Relaxed structures from a DFT study of Ti on Si's site at the Frank partial of interstitial type in Si (Fd-3m)

They can include metastable forms and reference structures, such as a clean host or a free molecule. Learned potentials proposed many of the starting structures, and made any amorphous part.

The defect in the dipole's cell (Si623Ti), relaxed in r2SCAN:
624
Lattice="20.0514 -20.3168 -0.0005 20.2121 20.3168 -0.0013 0 0 15.3992" pbc="T T T"
Si 25.356 -12.401 0.018
Si 18.649 -9.76 0.018
Si 14.128 -9.147 0.006
Si 20.898 -9.016 0.036
Si 14.143 -6.759 0.042
Si 27.993 3.023 0.041
Si 25.568 6.804 0.03
Si 18.802 9.019 0.035
Si 25.582 9.195 -0.002
Si 21.049 9.773 0.013
Si 14.335 12.395 0.022
Si 25.371 -10.059 0.053
Si 27.657 -9.536 0.095
Si 27.651 -7.157 0.107
Si 20.925 -6.666 0.071
Si 29.916 -6.589 0.117
Si 23.203 -5.985 0.088
Si 16.378 -5.892 0.064
Si 23.255 -3.613 0.121
Si 16.393 -3.514 0.112
Si 25.537 -2.911 0.138
Si 11.804 -2.809 0.119
Si 18.673 -2.736 0.118
Si 21.055 2.75 0.112
Si 23.334 3.532 0.097
Si 16.46 3.601 0.13
Si 23.339 5.915 0.053
Si 16.501 5.977 0.092
Si 9.779 6.554 0.127
Si 18.78 6.668 0.07
Si 12.045 7.132 0.113
Si 12.041 9.512 0.096
Si 14.324 10.05 0.055
Si 29.934 -4.2 0.168
Si 25.674 -0.504 0.152
Si 18.731 -0.365 0.18
Si 21.011 0.377 0.174
Si 14.173 2.891 0.161
Si 9.759 4.159 0.173
Si 14.182 0.471 0.273
Si 11.919 -0.295 0.424
Ti 28.111 0.425 0.467
Si 8.294 -1.335 1.475
Si 6.005 -1.133 1.603
Si 33.649 1.16 1.647
Si 31.354 1.397 1.582
Si 33.688 -1.106 1.685
Si 5.946 1.127 1.659
Si 3.834 1.955 1.747
Si 37.792 1.98 1.75
Si 22.074 18.352 1.74
Si 19.729 -19.146 1.762
Si 17.555 -15.995 1.847
Si 6.384 -4.759 1.843
Si 8.503 -3.629 1.842
Si 35.806 -1.939 1.751
Si 31.194 3.705 1.85
Si 22.124 16.011 1.839
Si 19.925 19.16 1.761
Si 24.115 -16.064 1.874
Si 19.751 -15.205 1.862
Si 26.442 -13.257 1.943
Si 13.088 -13.187 1.876
Si 19.752 -12.874 1.901
Si 15.271 -12.22 1.895
Si 21.987 -12.149 1.92
Si 15.279 -9.864 1.928
Si 10.813 -9.558 1.896
Si 17.508 -9.013 1.947
Si 10.858 -7.182 1.891
Si 33.324 -4.738 1.909
Si 35.616 -4.243 1.877
Si 6.361 4.735 1.899
Si 33.318 4.805 1.852
Si 28.845 7.242 1.892
Si 22.199 9.034 1.94
Si 28.887 9.616 1.896
Si 24.424 9.899 1.921
Si 17.704 12.153 1.92
Si 24.43 12.256 1.887
Si 19.937 12.885 1.898
Si 26.613 13.233 1.867
Si 13.251 13.252 1.947
Si 19.931 15.217 1.859
Si 28.742 -10.451 2.025
Si 22.01 -9.815 1.958
Si 24.286 -9.192 1.98
Si 31.003 -7.512 2.033
Si 24.31 -6.83 2.011
Si 17.528 -6.651 1.985
Si 26.591 -6.216 2.035
Si 12.983 -6.024 1.971
Si 19.791 -5.879 2
Si 12.973 -3.59 2.034
Si 19.831 -3.514 2.037
Si 22.123 -2.787 2.046
Si 15.236 -2.734 2.044
Si 24.514 2.744 2.011
Si 19.899 3.528 2.033
Si 26.76 3.646 1.991
Si 19.925 5.892 1.996
Si 26.723 6.077 1.966
Si 13.113 6.2 2.041
Si 22.187 6.671 1.975
Si 15.392 6.822 2.014
Si 8.695 7.488 2.037
Si 15.413 9.186 1.981
Si 17.687 9.817 1.957
Si 10.958 10.428 2.024
Si 26.63 -3.813 2.063
Si 22.196 -0.409 2.083
Si 24.498 0.334 2.076
Si 17.586 0.421 2.111
Si 17.609 2.797 2.056
Si 10.795 3.152 2.132
Si 13.075 3.794 2.076
Si 28.922 -3.243 2.158
Si 15.316 -0.34 2.169
Si 10.876 0.716 2.425
Si 28.996 -0.849 2.5
Si 8.821 -0.066 3.338
Si 5.024 -1.921 3.55
Si 30.922 0.072 3.453
Si 7.144 1.596 3.58
Si 34.642 1.946 3.588
Si 20.744 -18.344 3.692
Si 32.58 -1.594 3.651
Si 2.868 -1.156 3.655
Si 36.818 -1.143 3.678
Si 2.831 1.156 3.671
Si 36.795 1.171 3.669
Si 18.908 18.357 3.689
Si 20.826 -16.002 3.783
Si 23.044 -15.267 3.802
Si 16.467 -15.224 3.779
Si 23.077 -12.954 3.842
Si 16.433 -12.902 3.816
Si 18.646 -12.098 3.831
Si 11.959 -10.22 3.821
Si 9.709 -6.529 3.805
Si 5.178 -4.21 3.759
Si 9.728 -4.141 3.79
Si 32.252 -3.881 3.836
Si 7.444 3.879 3.821
Si 29.971 4.192 3.796
Si 34.511 4.239 3.77
Si 29.991 6.58 3.808
Si 32.128 7.734 3.804
Si 27.74 10.268 3.82
Si 21.05 12.114 3.825
Si 27.784 12.63 3.799
Si 23.261 12.927 3.808
Si 16.613 12.958 3.842
Si 23.221 15.248 3.769
Si 16.639 15.272 3.803
Si 18.853 16.013 3.78
Si 25.357 -12.4 3.868
Si 25.374 -10.058 3.903
Si 18.653 -9.757 3.869
Si 27.659 -9.532 3.946
Si 14.121 -9.157 3.856
Si 20.902 -9.01 3.886
Si 14.14 -6.766 3.892
Si 20.93 -6.659 3.921
Si 23.209 -5.973 3.938
Si 16.376 -5.895 3.913
Si 27.916 2.834 3.933
Si 23.345 3.525 3.932
Si 23.341 5.91 3.9
Si 16.502 5.977 3.941
Si 18.78 6.668 3.918
Si 25.566 6.808 3.885
Si 18.801 9.019 3.883
Si 25.581 9.198 3.851
Si 12.042 9.513 3.947
Si 21.049 9.772 3.862
Si 14.324 10.05 3.905
Si 14.336 12.393 3.872
Si 27.659 -7.151 3.959
Si 29.931 -6.6 3.986
Si 29.95 -4.218 4.043
Si 23.259 -3.596 3.971
Si 16.393 -3.515 3.96
Si 25.547 -2.889 3.992
Si 11.803 -2.809 3.968
Si 18.674 -2.737 3.964
Si 18.742 -0.365 4.019
Si 21.029 0.375 4.002
Si 21.062 2.749 3.955
Si 14.173 2.89 4.009
Si 16.46 3.601 3.978
Si 9.759 4.158 4.023
Si 9.779 6.554 3.977
Si 12.044 7.133 3.963
Si 25.568 -0.464 4.072
Si 14.181 0.47 4.121
Si 27.84 0.291 4.24
Si 11.918 -0.296 4.273
Si 8.289 -1.334 5.326
Si 31.412 1.361 5.406
Si 6 -1.133 5.454
Si 5.941 1.128 5.511
Si 33.694 1.148 5.506
Si 19.732 -19.146 5.616
Si 35.863 -1.952 5.625
Si 33.764 -1.113 5.575
Si 3.828 1.954 5.6
Si 37.798 1.981 5.607
Si 22.07 18.354 5.589
Si 19.92 19.159 5.613
Si 24.114 -16.065 5.724
Si 17.558 -15.994 5.699
Si 19.753 -15.204 5.713
Si 13.084 -13.199 5.725
Si 15.267 -12.226 5.744
Si 10.811 -9.564 5.744
Si 10.858 -7.186 5.739
Si 6.382 -4.757 5.694
Si 35.627 -4.251 5.731
Si 8.502 -3.628 5.692
Si 31.192 3.665 5.698
Si 6.359 4.734 5.749
Si 33.31 4.792 5.703
Si 28.841 7.228 5.74
Si 28.888 9.606 5.742
Si 24.428 12.258 5.738
Si 19.937 12.885 5.747
Si 26.611 13.235 5.718
Si 19.931 15.217 5.709
Si 22.123 16.014 5.688
Si 26.442 -13.258 5.792
Si 19.755 -12.873 5.752
Si 21.989 -12.147 5.77
Si 15.277 -9.869 5.778
Si 22.013 -9.812 5.808
Si 24.289 -9.187 5.829
Si 17.506 -9.016 5.796
Si 17.525 -6.654 5.834
Si 12.982 -6.027 5.82
Si 19.788 -5.881 5.849
Si 33.334 -4.741 5.758
Si 19.924 5.891 5.844
Si 26.725 6.053 5.806
Si 22.186 6.668 5.822
Si 22.198 9.032 5.789
Si 15.413 9.185 5.831
Si 17.687 9.817 5.806
Si 24.421 9.901 5.771
Si 17.705 12.153 5.769
Si 13.256 13.249 5.8
Si 28.743 -10.451 5.874
Si 31.01 -7.52 5.894
Si 24.313 -6.823 5.86
Si 26.593 -6.208 5.883
Si 26.631 -3.798 5.913
Si 12.973 -3.591 5.882
Si 19.824 -3.517 5.886
Si 22.113 -2.788 5.897
Si 15.236 -2.735 5.892
Si 22.152 -0.41 5.942
Si 24.485 2.748 5.873
Si 17.609 2.796 5.903
Si 19.899 3.527 5.877
Si 26.743 3.609 5.855
Si 13.076 3.793 5.925
Si 13.114 6.198 5.889
Si 15.393 6.821 5.864
Si 8.695 7.487 5.887
Si 10.961 10.422 5.88
Si 28.909 -3.159 5.973
Si 15.318 -0.341 6.014
Si 24.425 0.35 5.974
Si 17.588 0.42 5.952
Si 10.795 3.151 5.982
Si 28.825 -0.712 6.273
Si 10.878 0.715 6.274
Si 8.823 -0.065 7.186
Si 30.854 0.068 7.244
Si 5.018 -1.919 7.402
Si 7.146 1.595 7.428
Si 32.534 -1.589 7.474
Si 2.859 -1.157 7.51
Si 2.825 1.155 7.527
Si 36.802 1.171 7.529
Si 34.651 1.944 7.452
Si 20.735 -18.345 7.552
Si 20.826 -16.003 7.635
Si 16.465 -15.225 7.63
Si 5.175 -4.207 7.609
Si 9.728 -4.142 7.639
Si 36.843 -1.143 7.551
Si 29.967 4.177 7.642
Si 34.509 4.237 7.621
Si 27.784 12.626 7.646
Si 23.219 15.252 7.619
Si 18.858 16.012 7.633
Si 18.926 18.354 7.554
Si 23.044 -15.267 7.652
Si 23.077 -12.954 7.692
Si 16.432 -12.904 7.666
Si 25.357 -12.399 7.718
Si 18.645 -12.099 7.68
Si 11.958 -10.224 7.67
Si 18.652 -9.758 7.718
Si 14.119 -9.16 7.705
Si 20.9 -9.011 7.735
Si 14.138 -6.768 7.741
Si 9.709 -6.531 7.653
Si 32.25 -3.879 7.677
Si 7.445 3.878 7.67
Si 29.989 6.569 7.655
Si 25.566 6.795 7.727
Si 32.124 7.728 7.651
Si 18.8 9.019 7.733
Si 25.581 9.19 7.695
Si 21.047 9.772 7.711
Si 27.74 10.262 7.666
Si 21.048 12.114 7.675
Si 14.341 12.391 7.723
Si 23.257 12.932 7.656
Si 16.617 12.954 7.695
Si 16.645 15.268 7.657
Si 25.374 -10.056 7.752
Si 27.659 -9.53 7.794
Si 27.656 -7.148 7.805
Si 20.927 -6.66 7.771
Si 29.92 -6.569 7.821
Si 23.206 -5.974 7.787
Si 16.374 -5.898 7.763
Si 23.249 -3.597 7.821
Si 16.389 -3.518 7.81
Si 25.535 -2.889 7.843
Si 11.804 -2.81 7.817
Si 18.668 -2.739 7.814
Si 21.046 2.75 7.808
Si 27.899 2.834 7.801
Si 23.324 3.532 7.792
Si 16.462 3.6 7.827
Si 23.334 5.914 7.751
Si 16.501 5.976 7.791
Si 9.78 6.552 7.826
Si 18.78 6.667 7.767
Si 12.046 7.127 7.813
Si 12.045 9.504 7.796
Si 14.326 10.047 7.756
Si 29.938 -4.17 7.863
Si 25.526 -0.464 7.942
Si 18.721 -0.367 7.871
Si 20.996 0.377 7.858
Si 14.174 2.89 7.858
Si 9.759 4.157 7.872
Si 14.184 0.47 7.969
Si 11.921 -0.296 8.121
Si 27.78 0.311 8.107
Si 8.293 -1.334 9.173
Si 31.365 1.351 9.231
Si 6.004 -1.133 9.302
Si 33.652 1.148 9.346
Si 33.715 -1.113 9.411
Si 5.945 1.127 9.36
Si 3.833 1.954 9.448
Si 19.72 -19.147 9.479
Si 6.382 -4.756 9.541
Si 8.503 -3.627 9.54
Si 35.826 -1.945 9.469
Si 37.781 1.977 9.475
Si 31.186 3.657 9.545
Si 22.124 16.012 9.542
Si 22.07 18.354 9.451
Si 19.919 19.159 9.482
Si 24.115 -16.064 9.574
Si 17.555 -15.996 9.551
Si 19.751 -15.206 9.563
Si 26.442 -13.258 9.641
Si 13.081 -13.202 9.573
Si 19.752 -12.875 9.602
Si 15.265 -12.228 9.593
Si 21.987 -12.149 9.62
Si 15.275 -9.871 9.627
Si 10.811 -9.565 9.592
Si 17.504 -9.018 9.646
Si 10.858 -7.186 9.588
Si 33.332 -4.74 9.602
Si 35.623 -4.249 9.577
Si 6.361 4.734 9.598
Si 33.305 4.788 9.552
Si 28.841 7.224 9.588
Si 22.196 9.034 9.638
Si 28.888 9.604 9.589
Si 24.418 9.906 9.611
Si 17.705 12.152 9.623
Si 24.427 12.261 9.581
Si 19.938 12.885 9.6
Si 26.611 13.237 9.564
Si 13.254 13.25 9.646
Si 19.931 15.216 9.563
Si 28.742 -10.453 9.721
Si 22.01 -9.814 9.657
Si 24.286 -9.19 9.678
Si 31.006 -7.518 9.722
Si 24.307 -6.827 9.709
Si 17.522 -6.656 9.684
Si 26.588 -6.214 9.731
Si 12.982 -6.027 9.669
Si 19.784 -5.884 9.699
Si 12.973 -3.591 9.732
Si 19.817 -3.52 9.736
Si 22.104 -2.791 9.748
Si 15.235 -2.736 9.743
Si 24.47 2.751 9.727
Si 19.895 3.528 9.733
Si 26.726 3.621 9.711
Si 19.921 5.893 9.695
Si 26.718 6.062 9.658
Si 13.114 6.197 9.741
Si 22.182 6.671 9.674
Si 15.394 6.821 9.714
Si 8.696 7.486 9.735
Si 15.414 9.184 9.683
Si 17.688 9.816 9.658
Si 10.959 10.423 9.719
Si 26.621 -3.806 9.759
Si 28.896 -3.163 9.815
Si 22.118 -0.413 9.794
Si 17.582 0.42 9.808
Si 24.376 0.352 9.825
Si 17.606 2.797 9.756
Si 10.796 3.151 9.831
Si 13.077 3.792 9.775
Si 15.314 -0.341 9.867
Si 28.806 -0.715 10.099
Si 10.88 0.715 10.123
Si 8.825 -0.067 11.036
Si 30.816 0.077 11.096
Si 5.029 -1.922 11.251
Si 32.497 -1.585 11.324
Si 7.149 1.595 11.278
Si 34.583 1.931 11.317
Si 20.746 -18.344 11.399
Si 2.874 -1.157 11.36
Si 36.795 -1.145 11.409
Si 2.834 1.155 11.375
Si 36.751 1.169 11.388
Si 18.89 18.357 11.409
Si 20.827 -16.003 11.484
Si 23.044 -15.267 11.501
Si 16.46 -15.23 11.479
Si 23.076 -12.955 11.542
Si 16.428 -12.907 11.514
Si 18.641 -12.102 11.529
Si 11.958 -10.221 11.519
Si 9.709 -6.528 11.501
Si 5.179 -4.21 11.459
Si 9.728 -4.14 11.487
Si 32.248 -3.883 11.522
Si 7.446 3.879 11.52
Si 29.967 4.177 11.489
Si 34.502 4.229 11.47
Si 29.992 6.572 11.503
Si 32.125 7.732 11.499
Si 25.575 9.209 11.537
Si 27.739 10.271 11.51
Si 21.051 12.113 11.526
Si 27.784 12.632 11.492
Si 23.262 12.926 11.507
Si 16.612 12.958 11.546
Si 23.222 15.247 11.47
Si 16.637 15.273 11.508
Si 18.851 16.013 11.483
Si 25.356 -12.402 11.567
Si 25.371 -10.06 11.6
Si 18.649 -9.761 11.567
Si 27.657 -9.539 11.641
Si 14.12 -9.159 11.554
Si 20.897 -9.015 11.585
Si 27.653 -7.161 11.649
Si 14.138 -6.767 11.591
Si 20.922 -6.664 11.62
Si 23.2 -5.98 11.637
Si 16.374 -5.897 11.613
Si 23.333 5.918 11.602
Si 16.502 5.976 11.642
Si 18.78 6.667 11.62
Si 25.555 6.825 11.565
Si 18.802 9.019 11.585
Si 12.042 9.512 11.644
Si 21.049 9.772 11.563
Si 14.324 10.05 11.605
Si 14.335 12.394 11.573
Si 29.921 -6.601 11.656
Si 29.944 -4.218 11.674
Si 23.241 -3.604 11.672
Si 16.39 -3.517 11.661
Si 25.525 -2.902 11.69
Si 11.804 -2.808 11.667
Si 18.669 -2.738 11.668
Si 18.72 -0.366 11.727
Si 20.995 0.378 11.721
Si 21.049 2.751 11.663
Si 14.173 2.89 11.71
Si 27.883 2.853 11.653
Si 23.329 3.534 11.654
Si 16.461 3.6 11.68
Si 9.76 4.158 11.722
Si 9.78 6.553 11.676
Si 12.045 7.131 11.662
Si 25.475 -0.477 11.774
Si 14.184 0.47 11.822
Si 27.711 0.314 11.896
Si 11.92 -0.295 11.972
Si 8.296 -1.335 13.024
Si 31.257 1.318 13.14
Si 6.008 -1.133 13.153
Si 5.949 1.127 13.21
Si 33.568 1.146 13.222
Si 19.725 -19.147 13.317
Si 35.769 -1.935 13.334
Si 33.639 -1.113 13.29
Si 3.837 1.955 13.298
Si 37.787 1.978 13.307
Si 22.074 18.352 13.291
Si 19.925 19.159 13.316
Si 24.116 -16.064 13.423
Si 17.555 -15.996 13.397
Si 19.75 -15.206 13.412
Si 13.08 -13.2 13.421
Si 15.264 -12.229 13.441
Si 10.812 -9.557 13.44
Si 10.858 -7.181 13.436
Si 6.384 -4.759 13.393
Si 35.613 -4.244 13.429
Si 8.504 -3.629 13.391
Si 31.174 3.654 13.401
Si 6.361 4.735 13.448
Si 33.298 4.786 13.397
Si 28.844 7.246 13.43
Si 28.886 9.618 13.433
Si 24.43 12.256 13.436
Si 19.938 12.885 13.448
Si 26.614 13.233 13.416
Si 19.93 15.216 13.41
Si 22.124 16.011 13.39
Si 26.442 -13.258 13.491
Si 19.751 -12.875 13.451
Si 21.986 -12.151 13.469
Si 15.275 -9.87 13.476
Si 22.008 -9.816 13.507
Si 24.285 -9.196 13.528
Si 17.504 -9.017 13.495
Si 17.524 -6.655 13.534
Si 12.982 -6.024 13.519
Si 19.786 -5.883 13.549
Si 33.322 -4.736 13.456
Si 19.924 5.892 13.547
Si 26.711 6.102 13.484
Si 22.185 6.672 13.527
Si 22.198 9.035 13.49
Si 15.413 9.185 13.532
Si 17.687 9.817 13.507
Si 24.423 9.9 13.469
Si 17.704 12.153 13.471
Si 13.248 13.253 13.497
Si 28.741 -10.453 13.572
Si 31.001 -7.515 13.578
Si 24.303 -6.834 13.558
Si 26.586 -6.234 13.577
Si 26.61 -3.831 13.606
Si 12.973 -3.589 13.582
Si 19.823 -3.518 13.588
Si 28.917 -3.256 13.623
Si 22.112 -2.789 13.604
Si 15.236 -2.735 13.594
Si 17.607 2.797 13.607
Si 24.495 2.753 13.582
Si 19.896 3.528 13.586
Si 26.733 3.689 13.551
Si 13.076 3.794 13.626
Si 13.113 6.2 13.59
Si 15.393 6.822 13.564
Si 8.695 7.486 13.586
Si 10.957 10.426 13.572
Si 22.141 -0.408 13.65
Si 15.315 -0.34 13.72
Si 24.41 0.344 13.699
Si 17.584 0.421 13.664
Si 10.796 3.152 13.682
Si 28.548 -0.89 13.867
Si 10.88 0.716 13.974
Si 8.825 -0.066 14.887
Si 5.027 -1.922 15.099
Si 30.645 0.096 15.063
Si 7.15 1.596 15.129
Si 34.613 1.944 15.132
Si 20.745 -18.344 15.242
Si 32.395 -1.567 15.201
Si 2.87 -1.157 15.205
Si 36.82 -1.142 15.233
Si 2.833 1.155 15.221
Si 36.772 1.171 15.219
Si 18.908 18.355 15.242
Si 20.826 -16.002 15.332
Si 16.462 -15.227 15.326
Si 5.178 -4.21 15.309
Si 9.729 -4.142 15.339
Si 34.503 4.238 15.313
Si 30.01 4.303 15.339
Si 32.149 7.768 15.35
Si 27.786 12.627 15.346
Si 23.222 15.248 15.319
Si 18.851 16.012 15.33
Si 23.044 -15.267 15.351
Si 23.076 -12.954 15.392
Si 16.429 -12.904 15.364
Si 18.642 -12.101 15.379
Si 11.968 -10.196 15.369
Si 9.71 -6.531 15.353
Si 32.239 -3.879 15.382
Si 7.445 3.879 15.37
Si 30.021 6.652 15.352
Si 27.743 10.264 15.365
Si 21.05 12.114 15.376
Si 23.261 12.927 15.358
Si 16.612 12.959 15.393
Si 16.635 15.274 15.355
